Relaxed crystal structures

RhSiSe3Cl (P3m1), relaxed in r2SCAN+rVV10:
{"group": "P3m1", "cell": {"a": 3.492, "c": 12.111}, "sites": [["Rh", "1a", 0, 0, 0], ["Si", "1b", "1/3", "2/3", 0.4926], ["Se", "1a", 0, 0, 0.375], ["Se", "1c", "2/3", "1/3", 0.1069], ["Se", "1c", "2/3", "1/3", 0.6096], ["Cl", "1b", "1/3", "2/3", 0.8756]]}

RhSiSe3Cl (R-3), relaxed in r2SCAN+rVV10:
{"group": "R-3", "cell": {"a": 6.243, "c": 26.021}, "sites": [["Rh", "6c", 0, 0, 0.3331], ["Si", "6c", 0, 0, 0.0724], ["Cl", "6c", 0, 0, 0.1516], ["Se", "18f", 0.3673, -0.0009, 0.0574]]}

RhSiSe3Cl (P21/m), relaxed in r2SCAN+rVV10:
{"group": "P2_1/m", "cell": {"a": 6.527, "b": 3.583, "c": 12.107, "beta": 90.6}, "sites": [["Rh", "2e", 0.9121, 0.25, 0.1203], ["Se", "2e", 0.211, 0.25, 1.0012], ["Se", "2e", 0.0715, 0.75, 0.2491], ["Se", "2e", 0.5849, 0.25, 0.2473], ["Si", "2e", 0.7639, 0.75, 0.3253], ["Cl", "2e", 0.7479, 0.75, 0.4935]]}

RhSiSe3Cl (P21/m), relaxed in r2SCAN+rVV10:
{"group": "P2_1/m", "cell": {"a": 6.683, "b": 3.594, "c": 11.91, "beta": 91.42}, "sites": [["Rh", "2e", 0.7367, 0.25, 0.0015], ["Se", "2e", 0.0819, 0.25, 0.1041], ["Se", "2e", 0.5769, 0.75, 0.1069], ["Se", "2e", 0.9119, 0.75, 0.3616], ["Si", "2e", 0.0896, 0.25, 0.2955], ["Cl", "2e", 0.3786, 0.25, 0.3561]]}

Rh4SiSe7 (R3), no spin, relaxed in r2SCAN+rVV10:
{"group": "R3", "cell": {"a": 8.452, "c": 10.361}, "sites": [["Rh", "3a", 0, 0, 0], ["Rh", "9b", 0.012, 0.5075, 0.0037], ["Si", "3a", 0, 0, 0.3862], ["Se", "3a", 0, 0, 0.6155], ["Se", "9b", 0.0038, 0.2568, 0.8742], ["Se", "9b", 0.0847, 0.6697, 0.7958]]}

Rh2Se3 (Pbcn), no spin, relaxed in r2SCAN+rVV10:
{"group": "Pbcn", "cell": {"a": 8.923, "b": 6.307, "c": 6.442}, "sites": [["Rh", "8d", 0.107, 0.2519, 0.0337], ["Se", "8d", 0.1517, 0.3904, 0.395], ["Se", "4c", 0, 0.9528, 0.25]]}

RhSiSe3Cl (Cm), relaxed in r2SCAN+rVV10:
{"group": "Cm", "cell": {"a": 12.894, "b": 7.468, "c": 9.071, "beta": 102.41}, "sites": [["Rh", "2a", 0.5, 0, 0], ["Rh", "4b", 0.7553, 0.2554, 0.0003], ["Se", "2a", 0.3586, 0, 0.1446], ["Se", "2a", 0.8547, 0, 0.1617], ["Se", "4b", 0.6141, 0.2389, 0.1598], ["Se", "2a", 0.7687, 0, 0.5273], ["Se", "2a", 0.6493, 0, 0.8585], ["Se", "2a", 0.1552, 0, 0.8432], ["Se", "4b", 0.392, 0.2356, 0.8425], ["Si", "2a", 0.7107, 0, 0.2689], ["Si", "2a", 0.6118, 0, 0.5995], ["Si", "2a", 0.295, 0, 0.7262], ["Cl", "4b", 0.5221, 0.2199, 0.5219], ["Cl", "2a", 0.2584, 0, 0.4958]]}

RhSiSe3Cl (C2/m), relaxed in r2SCAN+rVV10:
{"group": "C2/m", "cell": {"a": 12.842, "b": 7.451, "c": 18.555, "beta": 102.66}, "sites": [["Rh", "4i", 0.0487, 0, 0.1644], ["Rh", "8j", 0.3036, 0.2548, 0.1644], ["Se", "4i", 0.907, 0, 0.2355], ["Se", "4i", 0.4037, 0, 0.2434], ["Se", "8j", 0.1635, 0.2389, 0.2425], ["Se", "4i", 0.3161, 0, 0.4227], ["Se", "4i", 0.1974, 0, 0.096], ["Se", "4i", 0.7017, 0, 0.0866], ["Se", "8j", 0.9403, 0.2384, 0.0859], ["Si", "4i", 0.2608, 0, 0.2974], ["Si", "4i", 0.155, 0, 0.4528], ["Si", "4i", 0.8434, 0, 0.031], ["Cl", "8j", 0.0662, 0.2198, 0.4137], ["Cl", "4i", 0.1855, 0, 0.5648]]}

RhSiSe3Cl (P21/m), relaxed in r2SCAN+rVV10:
{"group": "P2_1/m", "cell": {"a": 9.885, "b": 7.331, "c": 20.203, "beta": 94.9}, "sites": [["Rh", "2a", 0, 0, 0], ["Rh", "2e", 0.1639, 0.25, 0.142], ["Rh", "4f", 0.3186, 0.0011, 0.2858], ["Se", "2e", 0.9385, 0.25, 0.0766], ["Se", "2e", 0.0723, 0.25, 0.925], ["Se", "4f", 0.2308, 0.011, 0.0627], ["Se", "2e", 0.3847, 0.25, 0.2132], ["Se", "2e", 0.2375, 0.25, 0.3575], ["Se", "4f", 0.0939, 0.0043, 0.2209], ["Se", "2e", 0.395, 0.75, 0.2101], ["Se", "2e", 0.2401, 0.75, 0.3677], ["Se", "4f", 0.5572, 0.5088, 0.3502], ["Si", "2e", 0.2641, 0.25, 0.9944], ["Si", "2e", 0.0503, 0.25, 0.2833], ["Si", "2e", 0.5864, 0.75, 0.2778], ["Si", "2e", 0.458, 0.75, 0.4031], ["Cl", "2e", 0.4436, 0.25, 0.9506], ["Cl", "2e", 0.8653, 0.25, 0.3228], ["Cl", "2e", 0.7681, 0.75, 0.239], ["Cl", "2e", 0.5142, 0.75, 0.5032]]}

RhSiSe3Cl (Cmc21), relaxed in r2SCAN+rVV10:
{"group": "Cmc2_1", "cell": {"a": 7.479, "b": 12.872, "c": 17.7}, "sites": [["Rh", "4a", 0, 0.25, 0], ["Rh", "8b", 0.2553, 0.9949, -0.0001], ["Se", "4a", 0, 0.4134, 0.0725], ["Se", "4a", 0, 0.9187, 0.0791], ["Se", "8b", 0.2376, 0.16, 0.0804], ["Se", "4a", 0, 0.0904, 0.2648], ["Se", "4a", 0, 0.0794, 0.9289], ["Se", "4a", 0, 0.5719, 0.9216], ["Se", "8b", 0.2349, 0.3342, 0.921], ["Si", "4a", 0, 0.0779, 0.1346], ["Si", "4a", 0, 0.922, 0.299], ["Si", "4a", 0, 0.4142, 0.8629], ["Cl", "8b", 0.2205, 0.8444, 0.2606], ["Cl", "4a", 0, 0.4159, 0.7476]]}

RhSiSe3Cl (C2/m), relaxed in r2SCAN+rVV10:
{"group": "C2/m", "cell": {"a": 12.86, "b": 7.452, "c": 18.927, "beta": 109.79}, "sites": [["Rh", "4i", 0.0812, 0, 0.1674], ["Rh", "8j", 0.3353, 0.2544, 0.1668], ["Se", "4i", 0.9519, 0, 0.2387], ["Se", "4i", 0.4503, 0, 0.2459], ["Se", "8j", 0.2113, 0.2375, 0.247], ["Se", "4i", 0.8807, 0, 0.4193], ["Se", "4i", 0.2158, 0, 0.0975], ["Se", "4i", 0.7181, 0, 0.0875], ["Se", "8j", 0.9573, 0.2381, 0.0873], ["Si", "4i", 0.3201, 0, 0.3026], ["Si", "4i", 0.0674, 0, 0.4535], ["Si", "4i", 0.8497, 0, 0.0317], ["Cl", "8j", 0.1254, 0.221, 0.4149], ["Cl", "4i", 0.3812, 0, 0.417]]}
